Relaxed point defects in CaSnAlN3 (R3m)

Each is one defect in a periodic cell, named by the atoms that it adds and removes. Nearby atoms may have rearranged, and its site needn't be the most stable one. Unless it was free, the lattice is the bulk crystal's, which may come from another functional.

Al in place of one N atom (Al10Ca9N26Sn9, charge +1, atomic moments summing to 0.6 μB), loosely relaxed in r2SCAN:
54
Lattice="-1.6186 -4.6726 8.1375 -3.2373 -3.7381 -8.1375 4.8559 -8.4107 0" pbc="T T T"
N -1.637 -6.461 -8.093
Ca 1.585 -10.249 -6.442
Ca -0.024 -7.4 -6.38
Ca -1.647 -4.642 -6.391
N -0.01 -11.222 -4.957
N -1.626 -8.412 -4.902
N 1.584 -8.417 -4.929
N -3.281 -5.607 -4.88
N -1.65 -2.789 -4.881
Sn 1.607 -12.194 -3.654
Sn 0.009 -9.38 -3.643
Sn -1.62 -6.577 -3.608
N -1.614 -10.29 -2.571
N -3.239 -7.508 -2.564
N 0.066 -7.491 -2.586
N -1.611 -4.715 -2.561
N -0.1 -13.091 -2.458
N 1.486 -10.46 -2.542
Al 3.235 -8.052 -1.033
Al 0.024 -7.453 -0.753
Al 1.598 -10.313 -0.724
Al -1.616 -10.235 -0.737
Al -3.25 -7.462 -0.738
Al -1.612 -4.667 -0.723
Al 0.027 -1.909 -0.719
Al 0.148 -12.867 -0.62
Al 1.506 -4.494 -0.64
N 1.626 -13.976 0.007
N -1.61 -13.647 0.014
N 1.601 -8.46 -0.039
N -1.621 -8.365 -0.033
N 0.002 -5.569 -0.005
N -1.618 -2.812 -0.017
N 0.013 -0.064 -0.036
N 0.015 -11.115 0.06
Ca 1.67 -6.511 1.649
Ca -0.016 -9.294 1.677
Ca 3.23 -9.344 1.708
Ca 1.639 -12.149 1.809
Ca -1.638 -6.528 1.77
Ca -0.008 -3.734 1.792
N 1.575 -10.199 3.136
N 0 -7.472 3.199
N -1.613 -4.703 3.237
N -1.626 -10.244 3.252
Sn -0.029 -11.247 4.338
Sn 3.247 -11.296 4.422
Sn 1.621 -8.335 4.376
Sn -1.641 -8.432 4.461
Sn 0.001 -5.642 4.501
Sn 1.604 -14.093 4.717
N -1.486 -6.714 5.598
N 0.169 -9.453 5.664
Al 1.676 -10.42 6.341

Al in place of one N atom (Al10Ca9N26Sn9, charge +5, atomic moments summing to 0.5 μB), loosely relaxed in r2SCAN:
54
Lattice="-1.6186 -4.6726 8.1375 -3.2373 -3.7381 -8.1375 4.8559 -8.4107 0" pbc="T T T"
Ca -0.007 -7.455 -6.467
Ca 1.658 -10.287 -6.449
Ca -1.624 -4.668 -6.408
N -1.621 -8.441 -4.943
N -3.273 -5.59 -4.919
Sn 1.815 -12.262 -3.701
Sn -0.002 -9.135 -3.741
Sn -1.605 -6.538 -3.644
N 0.005 -12.95 -2.577
N -1.502 -10.346 -2.588
N 1.506 -10.348 -2.579
N -3.229 -7.482 -2.616
N 0.012 -7.45 -2.579
N -1.575 -4.696 -2.557
Al -0.004 -11.211 -1.993
Al -3.244 -7.488 -0.771
Al -0.005 -7.467 -0.755
Al 3.254 -7.485 -0.774
Al 1.609 -4.672 -0.754
Al 0.008 -1.856 -0.772
Al -0.001 -13.32 -0.707
Al -1.831 -10.157 -0.717
Al 1.824 -10.159 -0.708
Al -1.603 -4.681 -0.73
N -0.003 -11.212 -0.15
N -1.641 -8.393 -0.046
N 1.648 -8.39 -0.031
N -3.241 -5.641 -0.033
N 0.005 -5.61 -0.024
N 3.234 -5.643 -0.031
N -1.591 -2.782 -0.033
Ca 1.57 -6.514 1.621
Ca 1.612 -12.144 1.69
Ca 3.263 -9.374 1.685
Ca -0.021 -9.349 1.67
Ca -1.623 -6.545 1.69
Ca 0 -3.732 1.688
N -0.001 -13.116 3.182
N -1.62 -10.28 3.206
N 1.647 -10.262 3.182
N -3.27 -7.454 3.217
N 0.025 -7.46 3.194
N -1.631 -4.666 3.163
Sn 1.655 -14.001 4.425
Sn 3.242 -11.253 4.425
Sn 1.436 -8.515 4.399
Sn -0.032 -5.588 4.415
Sn -0.007 -11.209 4.484
Sn -1.614 -8.424 4.494
N 1.619 -12.147 5.517
N -1.609 -6.545 5.521
N -0.016 -9.367 5.559
N -0.027 -7.465 8.092
N -1.623 -4.67 8.097

Al in place of one N atom (Al10Ca9N26Sn9, charge -1, atomic moments summing to 0.7 μB), loosely relaxed in r2SCAN:
54
Lattice="-1.6186 -4.6726 8.1375 -3.2373 -3.7381 -8.1375 4.8559 -8.4107 0" pbc="T T T"
N -3.19 -3.822 -8.128
Ca 1.59 -10.272 -6.46
Ca -0.029 -7.375 -6.372
Ca -1.626 -4.646 -6.345
N 1.483 -8.48 -5.061
N -0.002 -11.219 -4.953
N -1.639 -8.418 -4.933
N -3.269 -5.62 -4.859
N -1.64 -2.798 -4.856
N 0.013 -5.594 -4.845
Sn -0.006 -9.386 -3.677
Sn 1.593 -12.208 -3.633
Sn -1.611 -6.586 -3.607
N -1.61 -10.296 -2.581
N -3.202 -7.533 -2.563
N -0.018 -7.538 -2.572
N 1.492 -10.442 -2.543
N -1.618 -4.714 -2.542
N -0.122 -13.054 -2.449
Al 3.274 -7.999 -1.013
Al 0.031 -7.46 -0.754
Al 1.6 -10.295 -0.721
Al -1.616 -10.225 -0.743
Al -3.257 -7.473 -0.741
Al -1.622 -4.665 -0.71
Al 0.033 -1.892 -0.723
Al 0.102 -12.874 -0.617
Al 1.521 -4.46 -0.627
N 1.614 -13.975 0.002
N -1.638 -13.615 0.02
N 0.013 -11.105 0.047
N 1.607 -8.454 -0.029
N -1.624 -8.363 -0.023
N 0.001 -5.563 -0.01
N -1.617 -2.808 -0.025
N -3.26 -11.102 0.056
Ca 1.678 -6.51 1.639
Ca -0.019 -9.306 1.699
Ca 3.261 -9.338 1.709
Ca 1.626 -12.138 1.848
Ca -1.641 -6.544 1.768
Ca -0.006 -3.719 1.786
N 1.607 -10.114 3.017
N -0.003 -7.462 3.193
N -1.552 -4.728 3.155
Sn 0.042 -11.378 4.4
Sn 1.619 -8.362 4.354
Sn 3.217 -11.355 4.453
Sn -1.596 -8.47 4.508
Sn 0.017 -5.647 4.475
Sn 1.609 -14.059 4.717
N -1.496 -6.694 5.59
N 0.15 -9.314 5.698
Al 1.621 -10.444 6.314

Al in place of one N atom (Al10Ca9N26Sn9, charge -3, atomic moments summing to 0.4 μB), loosely relaxed in r2SCAN:
54
Lattice="-1.6186 -4.6726 8.1375 -3.2373 -3.7381 -8.1375 4.8559 -8.4107 0" pbc="T T T"
Ca 1.597 -10.274 -6.463
Ca -0.036 -7.358 -6.389
Ca -1.621 -4.638 -6.352
N 1.433 -8.472 -5.108
N 0 -11.219 -4.967
N -1.628 -8.425 -4.95
N -1.636 -2.816 -4.853
N -3.259 -5.627 -4.847
N 0.004 -5.603 -4.826
Sn -0.007 -9.394 -3.695
Sn 1.586 -12.222 -3.62
Sn -1.617 -6.59 -3.609
N -1.604 -10.301 -2.597
N -0.079 -7.569 -2.555
N 1.496 -10.441 -2.538
N -3.151 -7.57 -2.547
N -1.619 -4.712 -2.526
N -0.122 -12.999 -2.434
Al 3.254 -8.034 -0.993
Al -1.619 -10.21 -0.757
Al 1.645 -10.265 -0.714
Al -3.259 -7.47 -0.733
Al 0.013 -7.459 -0.741
Al -1.624 -4.668 -0.693
Al -0.023 -1.848 -0.72
Al 0.092 -12.849 -0.62
Al 1.524 -4.428 -0.64
N 1.601 -13.969 -0.009
N -1.651 -13.598 -0.004
N -3.273 -11.067 0.041
N 0.015 -11.077 0.041
N -1.637 -8.369 -0.021
N 1.557 -8.428 0.014
N 0.008 -5.555 -0.04
N -1.615 -2.849 0.022
N -4.782 -8.461 0.057
Ca 1.677 -6.511 1.613
Ca -0.025 -9.31 1.706
Ca 3.272 -9.343 1.713
Ca -1.631 -6.563 1.754
Ca 0.016 -3.697 1.76
Ca 1.637 -12.144 1.883
N 1.607 -10.099 2.977
N -1.462 -4.755 3.054
N 0.002 -7.469 3.187
Sn 1.625 -8.386 4.342
Sn 0.026 -5.658 4.445
Sn 3.208 -11.455 4.491
Sn 0.038 -11.445 4.466
Sn -1.584 -8.476 4.522
Sn 1.622 -14.051 4.761
N -1.49 -6.688 5.596
N 0.15 -9.234 5.705
Al 1.615 -10.466 6.28

Al in place of one Ca atom (Al10Ca8N27Sn9, charge +1), loosely relaxed in r2SCAN:
54
Lattice="-1.6186 -4.6726 8.1375 -3.2373 -3.7381 -8.1375 4.8559 -8.4107 0" pbc="T T T"
Ca 1.632 -10.255 -6.422
Ca 0.017 -7.468 -6.415
Ca -1.628 -4.668 -6.382
N -0.016 -11.207 -4.911
N -1.635 -8.413 -4.913
N -3.263 -5.608 -4.904
Sn -1.62 -6.541 -3.651
Sn 1.622 -12.15 -3.646
Sn -0.028 -9.367 -3.615
N -0.013 -13.079 -2.572
N 1.609 -10.269 -2.571
N -3.243 -7.5 -2.583
N 0.013 -7.502 -2.586
N -1.614 -4.674 -2.563
N -1.608 -10.285 -2.536
Al 0.026 -13.066 -0.708
Al -1.619 -10.28 -0.704
Al 1.617 -10.309 -0.707
Al -3.238 -7.487 -0.733
Al 0.004 -7.482 -0.735
Al 3.239 -7.477 -0.723
Al -1.646 -4.657 -0.714
Al 1.625 -4.672 -0.737
Al 0.01 -1.86 -0.733
N 1.613 -14.012 -0.026
N 0.007 -11.219 -0.005
N 3.228 -11.214 -0.025
N -1.624 -8.41 -0.022
N 1.615 -8.415 -0.013
N 0 -5.608 -0.031
Ca 0.001 -9.364 1.723
Ca 3.223 -9.37 1.717
Ca -1.644 -6.517 1.714
Ca 1.612 -6.537 1.718
Ca -0.035 -3.729 1.714
Al 1.61 -12.144 2.268
N 0.125 -12.994 3.106
N 1.6 -10.435 3.106
N -1.774 -4.586 3.104
N -1.623 -10.279 3.234
N -3.251 -7.456 3.233
N -0.008 -7.466 3.224
Sn 1.617 -14.034 4.532
Sn -0.013 -11.208 4.527
Sn 3.25 -11.204 4.531
Sn -1.621 -8.41 4.487
Sn 1.624 -8.374 4.523
Sn 0.044 -5.633 4.519
N 0.03 -9.344 5.549
N 1.623 -12.15 5.572
N -1.601 -6.523 5.555
N 1.62 -10.275 8.122
N -0.005 -7.473 8.115
N -1.616 -4.673 8.116

Sn in place of one N atom (Al9Ca9N26Sn10, charge +1), loosely relaxed in r2SCAN:
54
Lattice="-1.6186 -4.6726 8.1375 -3.2373 -3.7381 -8.1375 4.8559 -8.4107 0" pbc="T T T"
Ca 1.611 -10.223 -6.38
Ca -0.009 -7.488 -6.414
Ca -1.567 -4.704 -6.399
N -0.003 -11.218 -4.908
N -1.631 -8.409 -4.883
N -3.247 -5.597 -4.914
Sn -1.603 -6.536 -3.675
Sn 1.618 -12.151 -3.644
Sn 0.004 -9.348 -3.619
N 0.009 -13.092 -2.556
N 1.629 -10.285 -2.555
N 0.006 -7.466 -2.564
N -1.606 -4.682 -2.565
N -1.611 -10.286 -2.546
N -3.228 -7.47 -2.527
Al 2.825 -7.24 -0.784
Al 0.013 -13.082 -0.726
Al -1.597 -10.294 -0.72
Al 1.624 -10.292 -0.725
Al 0.01 -7.482 -0.719
Al -2.802 -7.228 -0.747
Al -1.619 -4.673 -0.719
Al 1.628 -4.68 -0.719
Al 0.002 -2.368 -0.748
N 0.009 -11.221 0
N -1.491 -8.394 0.013
N 1.514 -8.399 0.006
N -0.003 -5.608 -0.015
N -3.162 -5.513 0.014
N 3.172 -5.525 0.007
N -1.662 -2.917 0.014
N 1.668 -2.924 0.012
Ca 1.623 -12.153 1.748
Ca 0.005 -9.336 1.724
Ca 3.183 -9.37 1.757
Ca -1.606 -6.526 1.82
Ca 1.608 -6.538 1.811
Ca -0.011 -3.76 1.82
N -0.018 -13.085 3.22
N -1.626 -10.28 3.207
N 1.607 -10.271 3.221
N -3.256 -7.48 3.222
N -0.011 -7.474 3.254
N -1.63 -4.671 3.306
Sn -0.02 -11.206 4.437
Sn 1.6 -14.022 4.512
Sn 3.229 -11.201 4.512
Sn -1.618 -8.432 4.462
Sn 1.621 -8.416 4.518
Sn 0.014 -5.619 4.538
N 1.58 -12.129 5.56
N -0.006 -9.359 5.573
N -1.621 -6.558 5.607
Sn -1.606 -4.68 7.702

Sn in place of one N atom (Al9Ca9N26Sn10, charge +3), loosely relaxed in r2SCAN:
54
Lattice="-1.6186 -4.6726 8.1375 -3.2373 -3.7381 -8.1375 4.8559 -8.4107 0" pbc="T T T"
Ca 1.624 -10.245 -6.379
Ca 0.001 -7.49 -6.405
Ca -1.614 -4.671 -6.429
N 0.023 -11.224 -4.904
N -1.576 -8.407 -4.889
N -3.226 -5.575 -4.934
Sn -1.552 -6.516 -3.688
Sn 1.64 -12.149 -3.634
Sn 0.037 -9.349 -3.604
N 0.036 -13.097 -2.551
N 1.664 -10.283 -2.55
N -3.116 -7.424 -2.593
N -1.564 -4.654 -2.554
N -1.582 -10.283 -2.544
N 0.106 -7.456 -2.536
Al 2.502 -7.119 -0.896
Al -2.887 -7.221 -0.785
Al 0.012 -13.083 -0.727
Al -1.611 -10.29 -0.724
Al 1.596 -10.316 -0.724
Al -0.08 -7.494 -0.701
Al -1.649 -4.71 -0.708
Al 1.595 -4.645 -0.697
Al -0.106 -2.464 -0.741
N 3.145 -11.367 0.042
N -0.022 -11.226 0.003
N -1.591 -8.403 0.008
N 1.49 -8.406 0.024
N -0.007 -5.618 -0.002
N 3.172 -5.588 0.006
N -3.196 -5.544 0.028
N 1.605 -2.856 0.015
Ca -0.007 -9.339 1.733
Ca 1.63 -12.166 1.751
Ca 3.169 -9.385 1.773
Ca 1.62 -6.558 1.843
Ca -1.589 -6.52 1.823
Ca 0.003 -3.77 1.854
N -1.623 -10.265 3.194
N -3.218 -7.472 3.242
N 0.021 -13.071 3.261
N 1.611 -10.304 3.276
N -0.009 -7.481 3.299
N -1.612 -4.671 3.327
Sn -0.027 -11.179 4.382
Sn 1.617 -14.039 4.476
Sn 3.3 -11.18 4.489
Sn -1.591 -8.428 4.466
Sn 1.651 -8.417 4.545
Sn 0.08 -5.596 4.52
N 0.027 -9.388 5.601
N 1.813 -12.236 5.744
N -1.561 -6.436 5.701
Sn 3.078 -13.106 7.296

Sn in place of one N atom (Al9Ca9N26Sn10, charge +5), loosely relaxed in r2SCAN:
54
Lattice="-1.6186 -4.6726 8.1375 -3.2373 -3.7381 -8.1375 4.8559 -8.4107 0" pbc="T T T"
N -0.032 -9.309 -8.111
Ca 1.602 -10.242 -6.357
Ca 0.002 -7.492 -6.391
Ca -1.594 -4.689 -6.405
N 0.001 -11.22 -4.894
N 1.611 -8.391 -4.874
N -3.224 -5.602 -4.888
N -1.621 -2.824 -4.889
N -1.627 -8.378 -4.832
Sn -1.572 -6.514 -3.699
Sn 1.611 -12.147 -3.609
Sn 0.01 -9.352 -3.578
N 0.012 -13.113 -2.552
N 1.649 -10.278 -2.551
N -1.619 -10.28 -2.543
N 0.016 -7.458 -2.528
N -1.602 -4.683 -2.53
N -3.342 -7.541 -2.43
Al -2.631 -7.128 -0.811
Al 2.641 -7.135 -0.818
Al -0.001 -2.567 -0.813
Al 0.012 -13.065 -0.73
Al -1.584 -10.301 -0.725
Al 1.607 -10.301 -0.729
Al 0.005 -7.491 -0.686
Al -1.635 -4.664 -0.683
Al 1.63 -4.673 -0.688
N 0.007 -11.221 0.002
N -1.565 -8.401 0.028
N 1.569 -8.405 0.028
N -3.195 -5.566 0.028
N -0.005 -5.609 0.016
N -1.635 -2.864 0.028
N 1.636 -2.857 0.026
Ca 0.014 -9.342 1.747
Ca 1.616 -12.149 1.754
Ca 3.195 -9.353 1.779
Ca -1.602 -6.521 1.842
Ca -0.012 -3.766 1.84
Ca 1.606 -6.536 1.869
N -1.633 -10.277 3.199
N 1.594 -10.29 3.264
N -0.036 -7.491 3.305
N -1.631 -4.67 3.338
Sn 1.557 -14.051 4.424
Sn -0.046 -11.191 4.424
Sn 3.233 -11.148 4.424
Sn -1.622 -8.471 4.436
Sn 0.062 -5.646 4.462
Sn 1.627 -8.417 4.56
N -0.009 -9.369 5.608
N 1.727 -12.213 5.692
N -1.616 -6.419 5.705
Sn -1.624 -4.67 6.928

Sn in place of one N atom (Al9Ca9N26Sn10, charge -1), loosely relaxed in r2SCAN:
54
Lattice="-1.6186 -4.6726 8.1375 -3.2373 -3.7381 -8.1375 4.8559 -8.4107 0" pbc="T T T"
Ca -0.012 -7.49 -6.46
Ca 1.615 -10.187 -6.301
Ca -1.551 -4.712 -6.334
N -1.619 -8.421 -4.963
N -0.028 -11.201 -4.857
N -3.258 -5.614 -4.906
Sn 1.624 -12.153 -3.658
Sn -1.594 -6.54 -3.711
Sn -0.002 -9.341 -3.64
N 0.006 -13.093 -2.57
N -1.623 -10.278 -2.57
N 1.629 -10.28 -2.57
N -3.143 -7.451 -2.645
N 0.004 -7.465 -2.596
N -1.597 -4.686 -2.599
Al 0 -7.476 -0.759
Al -2.92 -7.298 -0.828
Al 2.917 -7.291 -0.844
Al -1.616 -4.674 -0.76
Al 1.618 -4.672 -0.759
Al 0.005 -2.231 -0.828
Al 0.01 -13.099 -0.742
Al -1.621 -10.277 -0.744
Al 1.637 -10.279 -0.742
N 1.505 -8.396 -0.052
N -0.003 -5.606 -0.052
N 0.004 -11.217 -0.024
N -1.505 -8.394 -0.04
N -3.164 -5.517 -0.041
N -1.66 -2.911 -0.042
Ca 1.623 -12.152 1.716
Ca 0.006 -9.33 1.678
Ca 1.64 -6.555 1.735
Ca -1.632 -6.542 1.743
Ca -0.008 -3.729 1.743
Ca 3.153 -9.389 1.832
N -0.028 -13.049 3.213
N -1.598 -10.295 3.189
N 1.574 -10.277 3.213
N -3.245 -7.46 3.232
N 0.006 -7.476 3.175
N -1.63 -4.67 3.238
Sn -0.017 -11.206 4.413
Sn -1.609 -8.434 4.428
Sn 1.63 -14.022 4.518
Sn 3.246 -11.223 4.517
Sn 1.614 -8.414 4.497
Sn 0.009 -5.613 4.486
N 1.544 -12.106 5.482
N -0.008 -9.355 5.541
N -1.594 -6.635 5.493
Sn 3.227 -13.075 8.076
N 1.548 -10.188 8.085
N 0.042 -7.583 8.097

Sn in place of one N atom (Al9Ca9N26Sn10, charge +2, atomic moments summing to 0.6 μB), loosely relaxed in r2SCAN:
54
Lattice="-1.6186 -4.6726 8.1375 -3.2373 -3.7381 -8.1375 4.8559 -8.4107 0" pbc="T T T"
Ca 1.608 -10.213 -6.365
Ca -0.006 -7.481 -6.405
Ca -1.614 -4.675 -6.436
N 0.007 -11.222 -4.894
N -1.599 -8.411 -4.885
N -3.241 -5.59 -4.937
Sn -1.574 -6.535 -3.689
Sn 1.635 -12.158 -3.645
Sn 0.024 -9.355 -3.603
N 0.028 -13.103 -2.552
N 1.65 -10.293 -2.552
N -3.148 -7.455 -2.575
N -1.588 -4.686 -2.569
N -1.598 -10.291 -2.547
N 0.064 -7.467 -2.548
Al -2.852 -7.198 -0.782
Al 2.62 -7.131 -0.804
Al -0.059 -2.36 -0.78
Al 0.015 -13.067 -0.727
Al -1.612 -10.285 -0.726
Al 1.608 -10.304 -0.726
Al -0.049 -7.482 -0.708
Al -1.626 -4.676 -0.722
Al 1.597 -4.636 -0.709
N -0.009 -11.214 0.003
N -1.567 -8.392 0.007
N 1.487 -8.399 0.018
N -0.006 -5.608 -0.013
N -3.175 -5.508 0.019
N 3.159 -5.512 0.017
N -1.681 -2.919 0.02
N 1.623 -2.862 0.007
Ca -0.002 -9.341 1.732
Ca 1.638 -12.163 1.752
Ca 3.169 -9.374 1.776
Ca -1.599 -6.525 1.819
Ca 1.61 -6.541 1.845
Ca -0.005 -3.765 1.823
N -1.626 -10.278 3.194
N -3.254 -7.485 3.202
N 0.021 -13.067 3.274
N 1.611 -10.312 3.276
N 0.005 -7.497 3.255
N -1.619 -4.675 3.315
Sn -0.019 -11.203 4.42
Sn -1.602 -8.447 4.449
Sn 1.631 -14.062 4.504
Sn 3.284 -11.204 4.506
Sn 1.639 -8.426 4.536
Sn 0.036 -5.625 4.531
N 0.022 -9.399 5.589
N -1.592 -6.612 5.573
N 1.807 -12.256 5.751
Sn 3.116 -13.025 7.509

Sn in place of one N atom (Al9Ca9N26Sn10, charge +4, atomic moments summing to 0.6 μB), loosely relaxed in r2SCAN:
54
Lattice="-1.6186 -4.6726 8.1375 -3.2373 -3.7381 -8.1375 4.8559 -8.4107 0" pbc="T T T"
Ca 1.615 -10.244 -6.378
Ca -0.003 -7.489 -6.392
Ca -1.608 -4.679 -6.418
N 0.014 -11.224 -4.902
N -1.61 -8.392 -4.852
N -3.227 -5.596 -4.905
Sn -1.58 -6.527 -3.674
Sn 1.624 -12.151 -3.622
Sn 0.022 -9.354 -3.591
N 0.023 -13.107 -2.551
N 1.656 -10.282 -2.552
N -1.602 -10.285 -2.545
N -3.261 -7.508 -2.49
N 0.051 -7.462 -2.535
N -1.589 -4.675 -2.541
Al -2.766 -7.171 -0.757
Al 2.586 -7.121 -0.847
Al -0.048 -2.487 -0.768
Al 0.014 -13.066 -0.729
Al -1.594 -10.295 -0.726
Al 1.604 -10.306 -0.728
Al -0.031 -7.489 -0.694
Al -1.635 -4.681 -0.695
Al 1.615 -4.655 -0.694
N -0.006 -11.219 0.003
N -1.566 -8.401 0.021
N 1.542 -8.403 0.024
N -0.002 -5.611 0.009
N 3.192 -5.571 0.019
N -3.188 -5.535 0.036
N -1.671 -2.902 0.036
N 1.625 -2.855 0.018
Ca 1.623 -12.155 1.75
Ca 0.004 -9.341 1.742
Ca 3.193 -9.365 1.761
Ca -1.592 -6.519 1.84
Ca -0.005 -3.769 1.844
Ca 1.614 -6.544 1.858
N -1.636 -10.274 3.199
N -3.232 -7.488 3.242
N 0.006 -13.068 3.262
N 1.604 -10.296 3.266
N -0.02 -7.491 3.298
N -1.624 -4.671 3.331
Sn 1.583 -14.052 4.443
Sn -0.045 -11.187 4.404
Sn 3.258 -11.162 4.447
Sn -1.611 -8.459 4.451
Sn 0.066 -5.634 4.486
Sn 1.638 -8.421 4.55
N 0.009 -9.383 5.602
N 1.763 -12.223 5.712
N -1.59 -6.441 5.688
Sn -1.665 -4.674 7.066

Sn in place of one Ca atom (Al9Ca8N27Sn10, charge +2), relaxed in r2SCAN:
54
Lattice="-1.6186 -4.6726 8.1375 -3.2373 -3.7381 -8.1375 4.8559 -8.4107 0" pbc="T T T"
Ca 1.607 -10.288 -6.397
Ca -0.02 -7.478 -6.389
Ca -1.629 -4.666 -6.355
N -0.023 -11.204 -4.892
N -1.639 -8.42 -4.887
N -3.261 -5.609 -4.901
Sn 1.623 -12.152 -3.634
Sn -0.028 -9.368 -3.607
Sn -1.618 -6.537 -3.64
N -0.012 -13.084 -2.571
N 1.613 -10.268 -2.571
N -3.245 -7.487 -2.566
N 0.017 -7.5 -2.59
N -1.615 -4.674 -2.557
N -1.598 -10.29 -2.511
Al -0.015 -13.09 -0.729
Al -1.644 -10.264 -0.686
Al 1.618 -10.263 -0.728
Al -3.24 -7.511 -0.723
Al 0.009 -7.479 -0.743
Al 3.235 -7.474 -0.743
Al -1.608 -4.678 -0.728
Al 1.626 -4.679 -0.743
Al 0.031 -1.848 -0.723
N 1.613 -13.953 0.024
N 0.049 -11.243 0.032
N 3.18 -11.241 0.023
N -1.623 -8.405 -0.01
N 1.617 -8.411 -0.018
N -0.001 -5.607 -0.033
Ca -0.009 -9.328 1.75
Ca 3.239 -9.332 1.741
Ca -1.618 -6.548 1.744
Ca 1.612 -6.538 1.729
Ca 0.005 -3.735 1.744
Sn 1.611 -12.145 1.809
N 0.095 -13.016 3.113
N 1.605 -10.4 3.113
N -1.74 -4.605 3.119
N -1.624 -10.28 3.229
N -3.25 -7.457 3.237
N -0.004 -7.458 3.251
Sn 1.617 -14.03 4.514
Sn -0.008 -11.209 4.508
Sn 3.247 -11.207 4.513
Sn -1.622 -8.414 4.497
Sn 1.625 -8.373 4.532
Sn 0.043 -5.632 4.541
N 0.03 -9.347 5.547
N 1.623 -12.151 5.552
N -1.611 -6.528 5.571
N 1.618 -10.279 8.118
N -0.006 -7.476 8.126
N -1.621 -4.671 8.122

Sn in place of one Ca atom (Al9Ca8N27Sn10, charge +1, atomic moments summing to 0.8 μB), loosely relaxed in r2SCAN:
54
Lattice="-1.6186 -4.6726 8.1375 -3.2373 -3.7381 -8.1375 4.8559 -8.4107 0" pbc="T T T"
Ca 1.622 -10.268 -6.407
Ca 0.006 -7.471 -6.401
Ca -1.624 -4.669 -6.374
N -0.016 -11.207 -4.914
N -1.632 -8.407 -4.917
N -3.265 -5.612 -4.91
Sn 1.621 -12.15 -3.65
Sn -1.618 -6.541 -3.65
Sn -0.021 -9.36 -3.623
N -0.007 -13.072 -2.571
N -1.617 -10.28 -2.555
N 1.605 -10.278 -2.571
N -3.227 -7.499 -2.572
N 0 -7.497 -2.569
N -1.613 -4.675 -2.579
Al 0.005 -13.078 -0.729
Al -1.638 -10.267 -0.722
Al 1.616 -10.285 -0.729
Al -3.235 -7.501 -0.734
Al -0.002 -7.482 -0.728
Al 3.24 -7.477 -0.718
Al -1.625 -4.668 -0.744
Al 1.623 -4.666 -0.728
Al 0.023 -1.857 -0.734
N -0.018 -11.205 -0.057
N -3.243 -5.623 -0.079
N -1.608 -2.79 -0.079
N -1.624 -8.412 -0.009
N 1.615 -8.415 -0.009
N -0.005 -5.604 -0.024
Ca 0 -9.354 1.738
Ca 3.23 -9.354 1.732
Ca -1.633 -6.53 1.729
Ca 1.612 -6.538 1.734
Ca -0.017 -3.731 1.728
Sn 1.614 -12.148 1.938
N 0.053 -13.038 3.217
N 1.605 -10.353 3.217
N -1.618 -10.283 3.23
N -3.25 -7.454 3.228
N -0.011 -7.471 3.221
N -1.693 -4.632 3.22
Sn -1.62 -8.412 4.487
Sn 1.621 -8.385 4.515
Sn 0.023 -5.621 4.505
Sn 1.619 -14.04 4.558
Sn -0.018 -11.204 4.556
Sn 3.257 -11.205 4.558
N 1.622 -12.15 5.586
N 0.018 -9.333 5.568
N -1.594 -6.537 5.565
N 1.62 -10.274 8.128
N -0.002 -7.47 8.127
N -1.615 -4.674 8.127

Sn in place of one Al atom (Al8Ca9N27Sn10, charge -1), loosely relaxed in r2SCAN:
54
Lattice="-1.6186 -4.6726 8.1375 -3.2373 -3.7381 -8.1375 4.8559 -8.4107 0" pbc="T T T"
Ca 1.589 -10.301 -6.41
Ca -0.003 -7.467 -6.388
Ca -1.605 -4.683 -6.397
N -0.015 -11.211 -4.856
N -1.632 -8.417 -4.909
N -3.253 -5.606 -4.916
Sn 1.618 -12.151 -3.642
Sn 0.001 -9.352 -3.626
Sn -1.618 -6.544 -3.649
N 0.013 -13.089 -2.563
N 1.629 -10.293 -2.562
N -3.226 -7.478 -2.575
N -0.006 -7.475 -2.571
N -1.616 -4.677 -2.571
N -1.618 -10.282 -2.538
Al 0.001 -13.023 -0.729
Al -1.619 -10.283 -0.706
Al 1.567 -10.321 -0.729
Al -3.175 -7.517 -0.736
Al -0.067 -7.505 -0.736
Al -1.622 -4.675 -0.736
Al 1.607 -4.599 -0.736
Al 0.066 -1.912 -0.738
Sn 3.238 -7.476 -0.515
N -1.642 -13.667 -0.028
N 0.014 -11.225 0.017
N -4.55 -8.6 -0.021
N 1.313 -8.574 -0.033
N -1.617 -8.402 0.008
N -3.246 -5.615 -0.026
N -0.014 -5.604 -0.031
N -1.618 -2.805 -0.026
N 1.61 -2.812 0.006
Ca 1.61 -12.148 1.739
Ca -0.01 -9.351 1.749
Ca 3.242 -9.312 1.721
Ca 1.647 -6.555 1.719
Ca -1.621 -6.542 1.736
Ca -0.004 -3.742 1.738
N -0.008 -13.085 3.237
N -1.63 -10.278 3.237
N 1.613 -10.279 3.234
N -3.25 -7.471 3.22
N -0.004 -7.468 3.224
N -1.633 -4.67 3.224
Sn 1.616 -14.035 4.486
Sn -0.01 -11.21 4.493
Sn 3.247 -11.208 4.486
Sn -1.619 -8.415 4.486
Sn 1.62 -8.412 4.509
Sn 0.006 -5.615 4.495
N 1.624 -12.154 5.562
N -0.006 -9.343 5.566
N -1.614 -6.557 5.561
